Relaxed structures: I41/amd Sn(100) on I4/mmm Sr4As2O(110)

6 cells of Sn(100) on 2 of Sr4As2O(110), with [012] along [1-1-1]; the film is strained by +2.6% and −2.5% in the plane and −0.2% along its normal. The learned potential PET-MAD placed the film on the substrate, for up to three pairs of terminations. DFT then relaxed up to 6 Å on each side of the interface, with the rest of the substrate held and the rest of the film rigid, and the same atoms of each slab alone.

The interface (As28O14Sn48Sr56), relaxed in r2SCAN+rVV10:
146
Lattice="3.4216 8.151 0 -10.2647 8.151 0 0 0 48" pbc="T T F"
Sr -5.52 8.143 7.019
Sr 1.323 8.143 7.019
O -3.595 8.126 8.372
O 3.248 8.126 8.372
As -6.696 5.838 8.627
As 0.147 5.838 8.627
As -6.693 10.456 8.621
As 0.15 10.456 8.621
Sr 0.092 2.763 8.66
Sr -3.322 5.395 8.658
Sr -3.329 10.914 8.66
Sr -6.743 13.546 8.658
Sr -8.416 8.15 9.873
Sr -1.573 8.15 9.873
Sr -5.005 8.149 10.308
Sr 1.838 8.149 10.308
O -6.863 8.146 11.832
O -0.02 8.146 11.832
As 0.056 2.225 11.881
Sr -3.447 2.799 11.885
Sr -0.024 5.353 11.886
As -3.364 5.924 11.885
As -3.365 10.376 11.881
Sr -6.869 10.95 11.885
Sr -3.446 13.504 11.886
As -6.786 14.075 11.885
Sr -8.554 8.151 13.541
Sr -5.132 8.151 13.541
Sr -1.711 8.151 13.541
Sr 1.711 8.151 13.541
O 0 0 15.252
Sr 0 2.824 15.252
Sr -3.422 5.327 15.252
As -6.843 5.936 15.252
As 0 5.936 15.252
O -3.422 8.151 15.252
As -6.843 10.366 15.252
As 0 10.366 15.252
Sr -3.422 10.976 15.252
Sr -6.843 13.478 15.252
Sr -8.554 8.151 16.963
Sr -5.132 8.151 16.963
Sr -1.711 8.151 16.963
Sr 1.711 8.151 16.963
As 0 2.215 18.674
Sr -3.422 2.824 18.674
Sr 0 5.327 18.674
As -3.422 5.936 18.674
O -6.843 8.151 18.674
O 0 8.151 18.674
As -3.422 10.366 18.674
Sr -6.843 10.976 18.674
Sr -3.422 13.478 18.674
As -6.843 14.087 18.674
Sr -8.554 8.151 20.384
Sr -5.132 8.151 20.384
Sr -1.711 8.151 20.384
Sr 1.711 8.151 20.384
O 0 0 22.095
Sr 0 2.824 22.095
Sr -3.422 5.327 22.095
As -6.843 5.936 22.095
As 0 5.936 22.095
O -3.422 8.151 22.095
As -6.843 10.366 22.095
As 0 10.366 22.095
Sr -3.422 10.976 22.095
Sr -6.843 13.478 22.095
Sr -8.554 8.151 23.806
Sr -5.132 8.151 23.806
Sr -1.711 8.151 23.806
Sr 1.711 8.151 23.806
Sr -3.464 2.829 25.441
Sr -0.023 5.327 25.446
Sr -6.876 11.01 25.429
Sr -3.451 13.493 25.444
As 0.052 2.219 25.471
As -3.344 5.936 25.47
O -6.859 8.081 25.519
O -0.016 8.167 25.528
As -3.383 10.37 25.464
As -6.785 14.099 25.47
Sr -4.998 8.124 27.053
Sr 1.839 8.143 27.076
Sr -8.396 8.168 27.444
Sr -1.55 8.165 27.46
As -6.644 10.51 28.61
As -6.649 5.851 28.696
As 0.201 5.857 28.679
As 0.166 10.507 28.68
Sr 0.101 2.681 28.784
Sr -3.268 5.496 28.814
Sr -3.333 10.815 28.765
Sr -6.686 13.665 28.829
O -3.516 8.187 28.857
O 3.341 8.201 28.866
Sr -5.246 8.205 30.55
Sr 1.661 8.263 30.604
Sn 0.721 5.052 31.223
Sn -7.383 10.97 31.169
Sn -0.584 10.97 31.264
Sn -2.89 13.086 31.265
Sn -2.369 8.827 32.207
Sn -9.141 8.876 32.216
Sn -3.216 5.624 32.264
Sn -6.522 13.764 32.325
Sn -1.217 3.156 32.383
Sn -4.798 11.089 32.651
Sn -7.015 7.099 33.131
Sn -0.177 7.146 33.141
Sn -4.136 5.031 34.971
Sn -7.736 13.159 34.965
Sn -9.12 9.223 35.122
Sn -2.464 9.155 35.128
Sn -0.293 3.645 35.183
Sn 1.823 7.914 35.218
Sn -6.358 10.542 35.349
Sn -3.479 11.934 35.348
Sn -5.212 7.809 35.398
Sn 0.302 10.42 35.532
Sn -5.023 14.42 35.503
Sn -1.475 6.311 35.585
Sn -1.515 3.043 38.249
Sn 1.336 4.402 38.249
Sn -3.07 5.582 38.244
Sn -0.219 6.941 38.244
Sn -6.647 7.119 38.249
Sn 2.632 8.3 38.244
Sn -3.796 8.477 38.249
Sn -8.203 9.658 38.244
Sn -0.945 9.836 38.249
Sn -5.351 11.017 38.244
Sn -2.5 12.375 38.244
Sn -6.077 13.911 38.249
Sn -0.346 3.606 41.003
Sn -4.229 5.008 40.996
Sn -1.378 6.367 40.996
Sn -5.478 7.682 41.003
Sn 1.474 7.726 40.996
Sn -2.627 9.04 41.003
Sn -9.361 9.084 40.996
Sn -6.51 10.443 40.996
Sn 0.224 10.399 41.003
Sn -3.659 11.801 40.996
Sn -7.759 13.116 41.003
Sn -4.908 14.475 41.003

The strained slab of I41/amd Sn(100) alone (Sn48), relaxed in r2SCAN+rVV10:
48
Lattice="3.4216 8.151 0 -10.2647 8.151 0 0 0 21.6" pbc="T T F"
Sn -1.656 2.981 6.58
Sn 1.195 4.337 6.582
Sn -2.767 5.71 6.595
Sn -6.789 7.057 6.595
Sn 0.084 7.067 6.598
Sn -3.938 8.412 6.597
Sn 2.936 8.425 6.598
Sn -7.897 9.786 6.591
Sn -1.081 9.774 6.588
Sn -5.046 11.144 6.587
Sn -2.198 12.502 6.586
Sn -6.22 13.849 6.591
Sn -0.335 3.62 9.306
Sn -4.107 5.077 9.315
Sn -1.253 6.435 9.321
Sn -5.466 7.698 9.319
Sn 1.599 7.795 9.32
Sn -2.612 9.057 9.315
Sn -9.233 9.154 9.315
Sn 0.238 10.416 9.312
Sn -6.383 10.512 9.312
Sn -3.534 11.87 9.312
Sn -7.749 13.13 9.311
Sn -4.896 14.49 9.316
Sn -1.44 3.081 12.266
Sn 1.411 4.44 12.266
Sn -2.996 5.621 12.261
Sn -0.144 6.979 12.261
Sn -6.573 7.157 12.266
Sn 2.707 8.338 12.261
Sn -3.721 8.515 12.266
Sn -8.128 9.696 12.261
Sn -0.87 9.874 12.266
Sn -5.277 11.055 12.261
Sn -2.425 12.413 12.261
Sn -6.002 13.949 12.266
Sn -0.271 3.645 15.02
Sn -4.154 5.047 15.013
Sn -1.303 6.405 15.013
Sn -5.404 7.72 15.02
Sn 1.548 7.764 15.013
Sn -9.287 9.122 15.013
Sn -2.553 9.079 15.02
Sn 0.299 10.437 15.02
Sn -6.435 10.481 15.013
Sn -3.584 11.839 15.013
Sn -7.685 13.154 15.02
Sn -4.834 14.513 15.02
